Relaxed structures from a DFT study of perovskite BaSnO3; (001) film at -2% biaxial strain

They can include metastable forms, forms that only their symmetry keeps from distorting, and reference structures, such as a clean host or a free molecule. Many lattices were held, and may come from another functional. Learned potentials proposed many of the starting structures, and made any amorphous part.

A crystal, started in the perovskite structure (BaSnO3), relaxed in PBEsol while clamped as a (001) film:
{"group": "P4/mmm", "cell": {"a": 4.04, "c": 4.175}, "sites": [["Ba", "1a", 0, 0, 0], ["O", "1c", 0.5, 0.5, 0], ["O", "2e", 0, 0.5, 0.5], ["Sn", "1d", 0.5, 0.5, 0.5]]}

A crystal, started in the perovskite structure (BaSnO3), relaxed in PBEsol while clamped as a (001) film:
{"group": "I4/mcm", "cell": {"a": 5.713, "c": 8.389}, "sites": [["Ba", "4b", 0, 0.5, 0.25], ["O", "4a", 0, 0, 0.25], ["O", "8h", 0.2219, 0.2781, 0], ["Sn", "4c", 0, 0, 0]]}

A crystal, started in the perovskite structure (BaSnO3), relaxed in r2SCAN+rVV10 while clamped as a (001) film:
{"group": "I4/mcm", "cell": {"a": 5.711, "c": 8.356}, "sites": [["Ba", "4b", 0, 0.5, 0.25], ["O", "4a", 0, 0, 0.25], ["O", "8h", 0.2393, 0.2607, 0], ["Sn", "4c", 0, 0, 0]]}

A crystal, started in the perovskite structure (BaSnO3), relaxed in LDA while clamped as a (001) film:
{"group": "I4/mcm", "cell": {"a": 5.662, "c": 8.31}, "sites": [["Ba", "4b", 0, 0.5, 0.25], ["O", "4a", 0, 0, 0.25], ["O", "8h", 0.223, 0.277, 0], ["Sn", "4c", 0, 0, 0]]}
